Relaxed structures from a DFT study of interstitial S at the 1/2⟨111⟩ edge dislocation in W (Im-3m)

They can include metastable forms and reference structures, such as a clean host or a free molecule. Learned potentials proposed many of the starting structures, and made any amorphous part.

The defect in the dipole's cell (SW609), relaxed in PBEsol with the first 425 atoms held:
610
Lattice="39.8148 0 0 0.4843 31.2347 -2.5757 0 0 7.7272" pbc="T T T"
W 19.298 15.622 -1.289
W 0.711 15.689 -1.291
W 3.355 15.82 -1.294
W 16.659 15.759 -1.286
W 6.01 15.929 -1.294
W 14.012 15.882 -1.284
W 8.679 15.984 -1.291
W 11.351 15.967 -1.287
W 0.592 20.234 -1.29
W 19.429 20.182 -1.291
W 3.272 20.339 -1.292
W 16.762 20.297 -1.286
W 5.967 20.417 -1.292
W 11.377 20.444 -1.288
W 14.076 20.389 -1.286
W 8.672 20.455 -1.29
W 3.152 24.807 -1.289
W 16.925 24.777 -1.291
W 5.909 24.88 -1.291
W 8.663 24.918 -1.29
W 11.415 24.911 -1.289
W 14.168 24.861 -1.289
W 19.92 29.047 -1.291
W 40.011 29.091 -1.287
W 3.028 29.21 -1.289
W 17.08 29.177 -1.29
W 5.849 29.31 -1.29
W 14.257 29.289 -1.29
W 8.653 29.368 -1.291
W 11.45 29.361 -1.29
W 5.374 9.097 -0.057
W 7.901 9.272 -0.063
W 0.574 0.068 -0.001
W 17.627 0.074 -0.002
W 3.426 0.197 -0.001
W 14.772 0.211 -0.003
W 6.273 0.311 -0.003
W 11.928 0.324 0
W 9.102 0.365 -0.002
W 26.237 4.12 -0.001
W 29.012 4.095 0
W 31.789 4.123 0.001
W 23.455 4.192 0
W 34.573 4.195 0
W 20.657 4.295 0.002
W 37.372 4.295 -0.003
W 0.37 4.408 -0.006
W 17.84 4.415 0.005
W 3.21 4.536 -0.01
W 14.991 4.553 0.006
W 6.105 4.687 -0.01
W 12.079 4.715 -0.001
W 9.093 4.819 0
W 23.569 8.638 -0.002
W 26.292 8.576 -0.002
W 29.019 8.553 -0.001
W 31.748 8.574 0.001
W 34.474 8.634 0.002
W 20.855 8.729 0.001
W 37.193 8.722 -0.002
W 18.154 8.838 0.008
W 39.901 8.827 -0.008
W 2.76 8.949 -0.023
W 15.489 8.968 0.026
W 10.375 9.293 0.041
W 23.664 13.137 -0.005
W 26.338 13.055 -0.004
W 34.39 13.124 0.003
W 37.052 13.234 0.002
W 21.007 13.252 -0.003
W 18.364 13.384 -0.001
W 39.701 13.363 0
W 2.523 13.502 -0.004
W 15.731 13.528 0.002
W 5.157 13.643 -0.005
W 7.801 13.742 -0.004
W 13.098 13.666 0.002
W 10.452 13.753 0
W 18.472 17.949 0.001
W 39.592 17.923 -0.003
W 2.43 18.047 -0.005
W 5.097 18.148 -0.005
W 15.82 18.071 0.002
W 7.779 18.21 -0.003
W 10.468 18.217 0
W 13.151 18.166 0.002
W 18.644 22.481 -0.005
W 2.308 22.552 -0.002
W 5.031 22.632 -0.004
W 15.933 22.578 -0.001
W 7.758 22.681 -0.003
W 10.486 22.687 -0.001
W 13.212 22.651 0
W 18.875 26.91 -0.005
W 2.158 26.983 0
W 16.072 27.02 -0.002
W 4.952 27.076 -0.002
W 7.733 27.134 -0.003
W 10.508 27.145 -0.002
W 13.285 27.104 -0.001
W 38.972 31.217 -0.001
W 12.895 9.13 0.063
W 7.845 6.914 1.249
W 22.458 2.027 1.288
W 36.509 2.071 1.286
W 19.623 2.152 1.289
W 39.346 2.193 1.285
W 2.385 2.325 1.284
W 16.77 2.29 1.288
W 13.895 2.44 1.286
W 5.261 2.468 1.286
W 8.141 2.579 1.282
W 11.014 2.568 1.288
W 28.098 6.325 1.287
W 30.85 6.332 1.288
W 22.591 6.436 1.289
W 25.346 6.362 1.287
W 33.605 6.383 1.288
W 19.829 6.534 1.292
W 36.365 6.465 1.286
W 17.058 6.646 1.3
W 39.13 6.564 1.281
W 2.091 6.674 1.271
W 4.908 6.789 1.259
W 14.248 6.765 1.31
W 11.331 6.902 1.325
W 25.418 10.831 1.284
W 28.12 10.79 1.286
W 30.826 10.796 1.288
W 33.528 10.847 1.29
W 22.728 10.913 1.284
W 36.219 10.936 1.29
W 20.054 11.022 1.287
W 38.894 11.047 1.287
W 17.401 11.149 1.293
W 1.731 11.175 1.279
W 4.355 11.326 1.27
W 14.775 11.3 1.302
W 6.958 11.479 1.267
W 9.565 11.543 1.288
W 12.173 11.461 1.306
W 20.178 15.576 1.285
W 38.766 15.598 1.287
W 1.592 15.734 1.284
W 17.539 15.714 1.289
W 14.896 15.844 1.292
W 4.239 15.86 1.281
W 12.24 15.945 1.29
W 6.899 15.955 1.283
W 9.57 15.986 1.287
W 1.483 20.271 1.284
W 17.653 20.261 1.288
W 4.169 20.369 1.283
W 6.868 20.435 1.285
W 12.278 20.431 1.289
W 14.973 20.361 1.29
W 9.574 20.457 1.287
W 1.309 24.746 1.289
W 17.845 24.745 1.283
W 4.072 24.835 1.286
W 15.086 24.836 1.286
W 6.828 24.898 1.285
W 9.58 24.921 1.286
W 12.332 24.899 1.287
W 1.141 29.131 1.288
W 18.025 29.135 1.285
W 3.97 29.246 1.286
W 6.786 29.336 1.285
W 12.383 29.343 1.285
W 15.196 29.255 1.286
W 9.586 29.374 1.285
W 3.644 8.994 2.544
W 6.228 9.16 2.504
W 8.746 9.3 2.54
W 18.579 0.028 2.575
W 1.525 0.112 2.575
W 4.377 0.238 2.574
W 15.724 0.166 2.573
W 7.218 0.338 2.571
W 12.874 0.291 2.574
W 10.042 0.362 2.574
W 27.163 4.106 2.575
W 29.937 4.099 2.576
W 32.716 4.143 2.576
W 24.384 4.164 2.575
W 35.505 4.226 2.575
W 21.591 4.258 2.577
W 38.308 4.331 2.572
W 1.313 4.449 2.568
W 18.781 4.373 2.579
W 15.946 4.505 2.583
W 4.167 4.583 2.566
W 7.089 4.737 2.574
W 13.058 4.661 2.581
W 10.076 4.81 2.566
W 24.476 8.614 2.573
W 27.2 8.563 2.574
W 29.928 8.555 2.576
W 32.656 8.59 2.577
W 21.758 8.696 2.575
W 35.381 8.661 2.577
W 19.052 8.8 2.581
W 38.098 8.755 2.572
W 0.982 8.865 2.564
W 16.375 8.921 2.593
W 13.754 9.07 2.625
W 11.222 9.255 2.642
W 27.232 13.038 2.573
W 24.554 13.105 2.571
W 32.607 13.068 2.578
W 21.891 13.211 2.572
W 35.28 13.158 2.579
W 19.244 13.339 2.574
W 37.936 13.276 2.577
W 0.766 13.408 2.574
W 16.608 13.479 2.577
W 3.401 13.55 2.571
W 13.976 13.623 2.578
W 6.037 13.683 2.571
W 11.336 13.732 2.577
W 8.685 13.758 2.573
W 19.353 17.905 2.576
W 0.66 17.966 2.572
W 16.705 18.033 2.577
W 3.317 18.084 2.57
W 14.043 18.138 2.578
W 5.99 18.174 2.571
W 8.675 18.219 2.573
W 11.364 18.205 2.576
W 16.838 22.548 2.574
W 3.215 22.581 2.572
W 14.12 22.63 2.576
W 5.939 22.653 2.572
W 8.667 22.688 2.573
W 11.395 22.68 2.575
W 3.09 27.016 2.574
W 17.005 26.986 2.572
W 5.88 27.1 2.573
W 8.658 27.144 2.573
W 11.433 27.137 2.574
W 14.212 27.08 2.574
W 20.015 31.216 2.575
W 3.022 6.712 3.841
W 5.87 6.835 3.829
W 5.223 11.382 3.842
W 7.826 11.514 3.846
W 23.399 1.989 3.863
W 20.57 2.109 3.864
W 37.454 2.111 3.861
W 0.48 2.236 3.86
W 17.724 2.243 3.864
W 3.342 2.372 3.86
W 14.856 2.39 3.862
W 6.223 2.512 3.862
W 11.973 2.532 3.86
W 9.099 2.584 3.859
W 26.263 6.345 3.862
W 29.015 6.322 3.863
W 31.768 6.345 3.864
W 23.51 6.408 3.863
W 34.524 6.407 3.863
W 20.75 6.499 3.866
W 37.286 6.497 3.86
W 0.238 6.599 3.854
W 17.984 6.607 3.872
W 15.193 6.724 3.884
W 8.96 6.919 3.85
W 12.319 6.864 3.899
W 26.318 10.813 3.861
W 29.022 10.786 3.862
W 31.728 10.808 3.864
W 23.624 10.882 3.859
W 34.427 10.874 3.866
W 20.943 10.983 3.861
W 37.113 10.971 3.865
W 18.283 11.105 3.866
W 39.78 11.088 3.86
W 2.609 11.222 3.852
W 15.648 11.246 3.874
W 13.041 11.413 3.883
W 10.437 11.53 3.874
W 21.058 15.53 3.86
W 39.646 15.643 3.862
W 18.419 15.668 3.863
W 2.473 15.778 3.858
W 15.778 15.802 3.867
W 5.124 15.897 3.857
W 13.127 15.916 3.867
W 7.788 15.974 3.86
W 10.46 15.981 3.864
W 18.542 20.222 3.863
W 2.377 20.306 3.859
W 15.868 20.331 3.865
W 5.068 20.395 3.859
W 7.77 20.447 3.861
W 13.178 20.412 3.865
W 10.476 20.453 3.863
W 18.767 24.71 3.857
W 2.231 24.778 3.863
W 16.005 24.808 3.861
W 4.99 24.859 3.861
W 7.746 24.911 3.861
W 10.498 24.919 3.862
W 13.25 24.882 3.862
W 18.971 29.092 3.86
W 2.086 29.171 3.863
W 16.137 29.217 3.861
W 4.91 29.28 3.861
W 13.319 29.319 3.861
W 7.72 29.356 3.861
W 10.518 29.371 3.861
W 16.676 0.12 5.149
W 5.325 0.277 5.149
W 13.822 0.253 5.149
W 8.161 0.356 5.148
W 36.438 4.259 5.149
W 39.246 4.369 5.146
W 2.259 4.491 5.142
W 5.133 4.634 5.141
W 11.078 4.768 5.137
W 25.384 8.593 5.149
W 39.001 8.79 5.146
W 1.873 8.905 5.135
W 4.513 9.043 5.108
W 7.064 9.223 5.073
W 25.445 13.078 5.147
W 22.777 13.173 5.147
W 20.125 13.295 5.148
W 1.645 13.455 5.149
W 4.278 13.598 5.146
W 6.918 13.717 5.147
W 1.544 18.008 5.147
W 4.206 18.118 5.146
W 6.884 18.195 5.147
W 17.742 22.515 5.148
W 4.122 22.608 5.147
W 6.848 22.669 5.148
W 17.939 26.949 5.147
W 6.806 27.119 5.148
W 9.583 27.148 5.149
W 15.141 27.052 5.149
W 39.438 0.025 5.15
W 2.475 0.155 5.151
W 10.984 0.347 5.151
W 25.311 4.14 5.151
W 28.088 4.098 5.151
W 30.863 4.108 5.152
W 22.524 4.224 5.152
W 33.644 4.167 5.151
W 19.72 4.334 5.154
W 16.896 4.459 5.158
W 14.028 4.606 5.156
W 8.095 4.783 5.159
W 28.11 8.556 5.15
W 30.838 8.562 5.152
W 33.565 8.611 5.153
W 22.663 8.666 5.15
W 36.287 8.69 5.151
W 19.952 8.763 5.154
W 17.263 8.878 5.163
W 14.616 9.017 5.187
W 12.057 9.2 5.225
W 9.556 9.3 5.156
W 33.499 13.094 5.154
W 36.167 13.195 5.154
W 38.819 13.319 5.152
W 17.486 13.431 5.151
W 14.854 13.577 5.154
W 12.218 13.703 5.154
W 9.568 13.762 5.15
W 20.233 17.86 5.15
W 17.589 17.992 5.153
W 14.932 18.106 5.154
W 9.572 18.221 5.15
W 12.259 18.189 5.153
W 1.403 22.52 5.151
W 15.027 22.606 5.151
W 9.577 22.69 5.15
W 12.304 22.668 5.151
W 1.223 26.947 5.152
W 4.022 27.047 5.15
W 12.358 27.123 5.15
W 20.968 31.17 5.151
W 38.021 31.173 5.15
W 35.567 2.032 6.438
W 21.515 2.067 6.44
W 18.675 2.197 6.44
W 38.399 2.151 6.436
W 1.431 2.28 6.436
W 15.814 2.339 6.439
W 4.301 2.42 6.437
W 12.933 2.49 6.436
W 7.182 2.55 6.436
W 10.057 2.582 6.439
W 27.181 6.332 6.438
W 29.933 6.325 6.439
W 24.428 6.383 6.439
W 32.686 6.362 6.44
W 35.444 6.435 6.438
W 21.671 6.467 6.441
W 38.208 6.53 6.435
W 1.163 6.636 6.426
W 18.907 6.569 6.446
W 3.961 6.749 6.413
W 6.849 6.882 6.393
W 27.219 10.799 6.437
W 29.924 10.788 6.439
W 32.629 10.825 6.441
W 21.835 10.947 6.436
W 24.52 10.855 6.435
W 35.324 10.903 6.442
W 38.005 11.008 6.439
W 0.849 11.131 6.433
W 19.167 11.063 6.44
W 16.523 11.196 6.447
W 3.483 11.273 6.424
W 6.089 11.435 6.417
W 8.694 11.537 6.429
W 21.938 15.485 6.435
W 37.886 15.553 6.44
W 16.128 6.685 6.456
W 13.293 6.811 6.466
W 10.273 6.922 6.451
W 13.906 11.357 6.457
W 11.304 11.501 6.455
W 27.291 19.742 -1.3
W 29.91 19.688 -1.273
W 32.522 19.794 -1.279
W 24.684 19.885 -1.293
W 22.067 20.043 -1.289
W 35.129 19.961 -1.287
W 37.757 20.105 -1.29
W 31.892 24.339 -1.255
W 25.115 24.419 -1.292
W 34.695 24.488 -1.285
W 22.413 24.558 -1.297
W 37.456 24.606 -1.286
W 0.396 24.713 -1.288
W 19.675 24.674 -1.293
W 28.539 28.645 -1.285
W 31.428 28.697 -1.302
W 25.651 28.758 -1.277
W 34.311 28.833 -1.301
W 22.769 28.915 -1.285
W 37.173 28.968 -1.291
W 27.717 24.222 -1.162
W 29.024 13.02 -0.001
W 31.712 13.045 0.002
W 26.377 17.537 0.002
W 29.027 17.478 0.001
W 31.683 17.516 0.003
W 34.324 17.638 -0.002
W 23.741 17.664 -0.001
W 21.11 17.809 0
W 36.955 17.782 -0.002
W 29.045 21.918 0.02
W 26.515 22.019 -0.01
W 23.953 22.215 -0.008
W 34.111 22.188 0.017
W 36.742 22.332 0.003
W 21.316 22.36 -0.003
W 39.421 22.449 -0.001
W 30.552 26.499 0.002
W 33.504 26.622 -0.017
W 24.518 26.659 0.009
W 21.677 26.793 -0.002
W 36.357 26.758 -0.002
W 39.174 26.875 -0.001
W 27.611 30.894 -0.001
W 30.435 30.883 -0.002
W 24.772 30.995 0.004
W 33.276 30.973 -0.009
W 21.916 31.129 0.001
W 36.124 31.092 -0.006
W 31.552 22.002 0.062
W 27.472 26.501 0.062
W 25.278 1.926 1.288
W 28.079 1.87 1.288
W 30.873 1.888 1.286
W 33.685 1.966 1.285
W 25.469 15.326 1.284
W 28.136 15.26 1.287
W 30.808 15.264 1.288
W 33.475 15.34 1.29
W 22.818 15.441 1.285
W 36.125 15.46 1.289
W 28.16 19.711 1.283
W 30.782 19.714 1.298
W 25.55 19.823 1.286
W 33.389 19.848 1.293
W 22.94 19.99 1.288
W 36.001 20.013 1.287
W 20.309 20.134 1.288
W 38.638 20.15 1.285
W 29.685 24.336 1.259
W 26.162 24.368 1.296
W 32.813 24.398 1.272
W 23.351 24.517 1.288
W 35.611 24.529 1.291
W 20.594 24.637 1.283
W 38.373 24.642 1.287
W 26.613 28.723 1.306
W 29.497 28.655 1.293
W 32.397 28.755 1.267
W 23.722 28.871 1.294
W 35.268 28.881 1.279
W 20.863 29.008 1.288
W 38.123 29.011 1.286
W 31.566 26.566 2.525
W 29.92 13.022 2.576
W 27.26 17.508 2.576
W 29.913 17.48 2.578
W 32.566 17.547 2.573
W 24.621 17.621 2.579
W 35.202 17.684 2.575
W 21.988 17.762 2.576
W 37.834 17.829 2.573
W 29.867 21.931 2.585
W 27.372 21.988 2.556
W 32.405 22.055 2.611
W 24.828 22.165 2.565
W 34.983 22.239 2.585
W 22.207 22.319 2.571
W 19.536 22.44 2.572
W 37.633 22.373 2.575
W 0.506 22.485 2.575
W 28.515 26.403 2.591
W 25.493 26.611 2.573
W 22.625 26.749 2.574
W 34.462 26.669 2.565
W 37.301 26.799 2.573
W 19.805 26.874 2.571
W 40.107 26.913 2.575
W 28.551 30.876 2.578
W 31.378 30.905 2.574
W 25.72 30.955 2.581
W 34.225 31.012 2.569
W 22.869 31.083 2.579
W 37.075 31.135 2.572
W 31.009 24.314 3.616
W 27.091 24.326 3.813
W 24.296 24.48 3.848
W 26.213 1.901 3.865
W 29.008 1.867 3.864
W 31.808 1.908 3.862
W 34.626 1.999 3.861
W 26.357 15.297 3.862
W 29.027 15.253 3.864
W 31.698 15.283 3.865
W 23.701 15.399 3.859
W 34.36 15.376 3.866
W 37.007 15.505 3.865
W 29.039 19.686 3.861
W 31.657 19.737 3.869
W 26.427 19.788 3.864
W 23.817 19.944 3.863
W 34.262 19.902 3.867
W 21.19 20.09 3.862
W 36.88 20.059 3.861
W 39.524 20.191 3.86
W 33.767 24.447 3.868
W 21.509 24.598 3.857
W 36.536 24.568 3.865
W 39.292 24.678 3.864
W 27.579 28.66 3.872
W 30.456 28.659 3.865
W 24.686 28.816 3.873
W 33.353 28.791 3.852
W 36.222 28.925 3.856
W 21.815 28.964 3.864
W 39.069 29.052 3.863
W 36.079 17.733 5.15
W 38.714 17.875 5.148
W 28.224 21.933 5.147
W 25.686 22.12 5.134
W 23.085 22.27 5.141
W 20.429 22.4 5.146
W 32.54 26.567 5.13
W 23.566 26.708 5.145
W 35.416 26.716 5.147
W 20.74 26.836 5.146
W 32.325 30.934 5.146
W 35.175 31.051 5.145
W 28.127 13.025 5.15
W 30.817 13.03 5.153
W 28.144 17.487 5.153
W 30.801 17.491 5.154
W 25.499 17.578 5.152
W 33.445 17.59 5.152
W 22.864 17.713 5.151
W 30.755 21.895 5.163
W 33.272 22.13 5.177
W 35.868 22.285 5.158
W 38.526 22.411 5.151
W 29.519 26.392 5.151
W 26.461 26.535 5.165
W 38.236 26.837 5.15
W 26.669 30.916 5.153
W 29.492 30.869 5.153
W 23.821 31.038 5.156
S 29.742 23.997 5.565
W 27.147 1.881 6.44
W 29.942 1.874 6.439
W 32.746 1.934 6.438
W 24.339 1.957 6.441
W 27.245 15.275 6.437
W 29.917 15.254 6.441
W 32.587 15.308 6.441
W 24.584 15.36 6.435
W 35.243 15.418 6.442
